Relaxed structures: Pnma ZrGe(110) on Cmcm InI(111)

2 cells of ZrGe(110) on 2 of InI(111), with [1-10] along [11-2]; the film is strained by +2.0% and −0.7% in the plane and +0.0% along its normal. The learned potential PET-MAD placed the film on the substrate, for up to three pairs of terminations. DFT then relaxed up to 6 Å on each side of the interface, with the rest of the substrate held and the rest of the film rigid, and the same atoms of each slab alone.

The interface (28 Ge, 28 I, 28 In and 28 Zr atoms), relaxed in r2SCAN+rVV10:
112
Lattice="5.0222 6.5365 0 -8.5032 6.5365 0 0 0 48" pbc="T T F"
In -6.552 6.624 7.171
In 0.211 6.624 7.171
I -3.311 7.203 7.203
I 3.452 7.203 7.203
I 1.822 3.262 7.887
I 0.081 9.798 7.887
In -1.49 3.67 8.118
In -3.23 10.206 8.118
In -3.18 5.823 10.162
In 3.583 5.823 10.162
I -6.561 6.407 10.423
I 0.202 6.407 10.423
I -1.416 2.374 11.111
I -3.157 8.91 11.111
In 1.987 3.032 11.218
In 0.246 9.568 11.218
In -6.341 4.93 13.559
In 0.422 4.93 13.559
I -2.96 5.498 13.711
I 3.803 5.498 13.711
I -6.341 8.029 14.388
I 0.422 8.029 14.388
In -1.219 2.061 14.54
In -2.96 8.597 14.54
In -2.86 4.056 16.824
In -4.6 10.593 16.824
I 0.522 4.625 16.976
I -1.219 11.161 16.976
I -2.86 7.155 17.653
I 3.903 7.155 17.653
In -6.241 7.723 17.805
In 0.521 7.723 17.805
In 0.621 3.182 20.089
In -1.119 9.719 20.089
I -2.76 3.751 20.241
I -4.501 10.287 20.241
I -6.142 6.281 20.918
I 0.621 6.281 20.918
In -2.76 6.849 21.07
In 4.003 6.849 21.07
In -2.559 2.445 23.344
In -4.33 8.911 23.272
I 0.739 2.832 23.403
I -1.016 9.518 23.408
I 4.093 5.395 24.134
In 0.753 6.047 24.136
I -2.555 5.43 24.169
In -6.071 6.163 24.26
In -0.432 7.949 26.489
I -3.71 8.419 26.732
I 0.762 4.184 27.048
I -2.13 1.65 27.319
I -5.107 4.58 27.347
In -3.327 12.462 27.292
In -6.633 8.427 28.681
In -2.386 5.067 28.755
Ge 3.232 4.675 29.156
Ge -1.126 7.839 29.26
Zr 0.521 5.549 29.705
Zr -3.702 8.858 29.678
Zr 3.519 7.274 30.187
Zr -0.662 10.509 30.221
Ge 1.017 8.226 30.481
Ge -3.176 11.496 30.492
Ge 0.15 2.882 30.82
Ge -4.075 6.163 30.817
Zr -6.75 7.122 31.411
Zr -2.499 3.829 31.489
Zr 2.64 3.98 31.817
Zr -1.633 7.225 31.906
Ge -0.109 5.008 32.307
Ge -4.355 8.283 32.3
Ge 4.2 6.153 32.626
Ge -0.06 9.405 32.641
Zr 1.638 7.054 33.075
Zr -2.616 10.324 33.084
Zr -0.305 2.234 33.546
Zr -4.56 5.503 33.536
Ge -7.117 6.383 34.029
Ge -2.865 3.1 34.055
Ge 1.398 4.288 34.322
Ge -2.868 7.555 34.352
Zr -1.328 5.331 34.776
Zr -5.58 8.6 34.776
Zr 3.763 5.466 35.271
Zr -0.489 8.734 35.271
Ge 1.018 6.497 35.714
Ge -3.233 9.765 35.714
Ge 0.26 1.138 36.016
Ge -3.992 4.406 36.016
Zr -2.292 1.999 36.511
Zr -6.543 5.267 36.511
Zr 0.792 3.713 36.979
Zr -3.46 6.981 36.979
Ge -1.788 4.645 37.372
Ge -6.04 7.914 37.372
Ge 2.538 5.771 37.727
Ge -1.714 9.039 37.727
Zr -0.209 6.804 38.178
Zr -4.461 10.072 38.178
Zr -0.1 0.34 38.585
Zr -4.351 3.608 38.585
Ge 2.227 7.873 39.324
Ge -2.024 11.141 39.324
Ge 1.347 2.401 39.708
Zr -1.112 3.501 39.684
Ge -2.904 5.669 39.708
Zr -5.364 6.769 39.684
Zr 1.761 5.067 40.208
Zr -2.49 8.336 40.208
Ge -0.751 6.164 40.87
Ge -5.003 9.432 40.87

The strained slab of Pnma ZrGe(110) alone (28 Ge and 28 Zr atoms), relaxed in r2SCAN+rVV10:
56
Lattice="5.0222 6.5365 0 -8.5032 6.5365 0 0 0 25.6" pbc="T T F"
Ge 3.154 4.586 6.967
Ge -1.098 7.854 6.967
Zr 0.646 5.618 7.604
Zr -3.606 8.886 7.605
Zr 3.545 7.22 8.117
Ge 1.079 8.283 8.117
Zr -0.707 10.488 8.117
Ge -3.173 11.551 8.117
Ge 0.22 2.812 8.487
Ge -4.031 6.08 8.487
Zr -2.483 3.812 9.232
Zr -6.734 7.08 9.232
Zr 2.643 3.93 9.635
Zr -1.609 7.198 9.635
Ge -0.11 4.951 10.084
Ge -4.362 8.219 10.084
Ge 4.221 6.093 10.434
Ge -0.03 9.361 10.434
Zr 1.638 7.017 10.842
Zr -2.614 10.285 10.842
Zr -0.307 2.204 11.304
Zr -4.559 5.472 11.304
Ge -2.861 3.069 11.824
Ge -7.113 6.338 11.824
Ge 1.391 4.253 12.105
Ge -2.86 7.521 12.105
Zr -1.33 5.299 12.551
Zr -5.582 8.567 12.551
Zr 3.76 5.433 13.046
Zr -0.491 8.702 13.046
Ge 1.016 6.464 13.489
Ge -3.236 9.732 13.489
Ge 0.257 1.105 13.791
Ge -3.994 4.373 13.791
Zr -2.294 1.966 14.285
Zr -6.546 5.234 14.285
Zr 0.789 3.68 14.754
Zr -3.462 6.949 14.754
Ge -1.79 4.613 15.146
Ge -6.042 7.881 15.146
Ge 2.535 5.738 15.501
Ge -1.716 9.006 15.501
Zr -0.211 6.771 15.952
Zr -4.463 10.039 15.952
Zr -0.102 0.307 16.36
Zr -4.353 3.576 16.36
Ge 2.225 7.841 17.098
Ge -2.027 11.109 17.098
Ge 1.345 2.368 17.483
Zr -1.115 3.468 17.459
Ge -2.906 5.637 17.483
Zr -5.366 6.736 17.459
Zr 1.759 5.035 17.983
Zr -2.493 8.303 17.983
Ge -0.754 6.131 18.644
Ge -5.005 9.4 18.644

The interface (28 Ge, 28 I, 28 In and 28 Zr atoms), relaxed in r2SCAN+rVV10:
112
Lattice="5.0222 6.5365 0 -8.5032 6.5365 0 0 0 48" pbc="T T F"
In -6.552 6.624 7.367
In 0.211 6.624 7.367
I -3.311 7.203 7.4
I 3.452 7.203 7.4
I 1.822 3.262 8.084
I 0.081 9.798 8.084
In -1.49 3.67 8.315
In -3.23 10.206 8.315
In -3.18 5.823 10.358
In 3.583 5.823 10.358
I -6.561 6.407 10.62
I 0.202 6.407 10.62
I -1.416 2.374 11.307
I -3.157 8.91 11.307
In 1.987 3.032 11.414
In 0.246 9.568 11.414
In -6.341 4.93 13.755
In 0.422 4.93 13.755
I -2.96 5.498 13.907
I 3.803 5.498 13.907
I -6.341 8.029 14.584
I 0.422 8.029 14.584
In -1.219 2.061 14.736
In -2.96 8.597 14.736
In -2.86 4.056 17.02
In -4.6 10.593 17.02
I 0.522 4.625 17.172
I -1.219 11.161 17.172
I -2.86 7.155 17.849
I 3.903 7.155 17.849
In -6.241 7.723 18.001
In 0.521 7.723 18.001
In 0.621 3.182 20.285
In -1.119 9.719 20.285
I -2.76 3.751 20.437
I -4.501 10.287 20.437
I -6.142 6.281 21.114
I 0.621 6.281 21.114
In -2.76 6.849 21.266
In 4.003 6.849 21.266
In -2.613 2.349 23.478
In -4.337 8.979 23.48
I 0.728 2.94 23.666
I -0.993 9.427 23.712
I -2.709 5.379 24.25
In -6.021 6.034 24.342
I -4.262 12.027 24.274
In 0.604 6.149 24.46
In -6.986 7.973 26.861
I -3.557 8.559 26.891
I 1.914 4.652 27.187
In -1.223 6.458 27.261
I -1.511 2.63 27.529
I -5.343 5.133 28.185
In 0.746 8.49 28.505
In -3.548 12.246 28.462
Zr 0.274 4.269 29.614
Zr -4.044 7.49 29.62
Ge -6.686 8.405 29.915
Ge -2.314 5.258 29.962
Ge 1.989 6.284 30.307
Ge -2.353 9.504 30.285
Zr -0.759 7.372 30.907
Zr -5.03 10.558 30.863
Zr -4.902 4.202 31.142
Zr -0.645 0.891 31.288
Ge 1.724 8.504 31.574
Ge -2.571 11.716 31.58
Ge 0.881 3.089 31.998
Ge -3.359 6.349 32.025
Zr -1.657 3.993 32.468
Zr -5.936 7.23 32.46
Zr 1.404 5.711 32.978
Zr -2.858 8.97 32.981
Ge -1.15 6.606 33.44
Ge -5.416 9.856 33.421
Ge 3.129 7.746 33.742
Ge -1.115 11.011 33.697
Zr 0.42 8.772 34.179
Zr -3.834 12.029 34.175
Zr 0.487 2.397 34.641
Zr -3.767 5.657 34.65
Ge -2.238 3.422 35.115
Ge -6.49 6.691 35.115
Ge 2.018 4.578 35.444
Ge -2.233 7.846 35.444
Zr -0.519 5.477 35.856
Zr -4.77 8.746 35.856
Zr 2.531 7.152 36.383
Zr -1.72 10.42 36.383
Ge -0.027 8.066 36.822
Ge -4.279 11.335 36.822
Ge -0.752 2.663 37.085
Ge -5.004 5.932 37.085
Zr -3.515 3.697 37.566
Zr -7.766 6.965 37.566
Zr 1.608 3.852 38.077
Zr -2.643 7.12 38.077
Ge -1.118 4.862 38.446
Ge -5.37 8.13 38.446
Ge 3.14 5.982 39.038
Ge -1.111 9.25 39.038
Zr 0.577 6.918 39.25
Zr -3.674 10.186 39.25
Zr -1.407 2.101 39.637
Zr -5.658 5.369 39.637
Ge 1.064 9.519 40.358
Ge -3.188 12.787 40.358
Ge 0.144 4.3 40.619
Ge -4.107 7.568 40.619
Zr -2.536 5.219 40.671
Zr -6.787 8.488 40.671

The strained slab of Pnma ZrGe(110) alone (28 Ge and 28 Zr atoms), relaxed in r2SCAN+rVV10:
56
Lattice="5.0222 6.5365 0 -8.5032 6.5365 0 0 0 24" pbc="T T F"
Zr 0.209 4.334 6.575
Ge -2.467 5.254 6.627
Zr -4.043 7.602 6.575
Ge -6.719 8.522 6.627
Ge 1.997 6.266 6.926
Ge -2.254 9.534 6.926
Zr -0.772 7.306 7.623
Zr -5.024 10.574 7.623
Zr -0.641 0.912 8.014
Zr -4.893 4.18 8.014
Ge 1.686 8.466 8.235
Ge -2.565 11.734 8.235
Ge 0.916 3.064 8.802
Ge -3.336 6.332 8.802
Zr -1.665 3.962 9.179
Zr -5.917 7.23 9.179
Zr 1.413 5.707 9.694
Zr -2.838 8.975 9.694
Ge -1.152 6.582 10.173
Ge -5.404 9.85 10.173
Ge 3.108 7.745 10.447
Ge -1.144 11.013 10.447
Zr 0.404 8.771 10.906
Zr -3.847 12.039 10.906
Zr 0.471 2.377 11.394
Zr -3.781 5.645 11.395
Ge -2.251 3.415 11.845
Ge -6.502 6.684 11.845
Ge 2.006 4.571 12.173
Ge -2.246 7.839 12.173
Zr -0.531 5.47 12.586
Zr -4.783 8.738 12.586
Zr 2.519 7.145 13.113
Zr -1.733 10.413 13.113
Ge -0.04 8.059 13.551
Ge -4.291 11.327 13.551
Ge -0.764 2.656 13.815
Ge -5.016 5.924 13.815
Zr -3.527 3.69 14.296
Zr -7.779 6.958 14.296
Zr 1.596 3.844 14.806
Zr -2.656 7.113 14.806
Ge -1.131 4.855 15.176
Ge -5.382 8.123 15.176
Ge 3.128 5.975 15.768
Ge -1.124 9.243 15.768
Zr 0.565 6.911 15.98
Zr -3.687 10.179 15.98
Zr -1.419 2.094 16.367
Zr -5.671 5.362 16.367
Ge 1.051 9.512 17.088
Ge -3.2 12.78 17.088
Ge 0.132 4.292 17.349
Ge -4.12 7.561 17.349
Zr -2.548 5.212 17.401
Zr -6.8 8.48 17.401
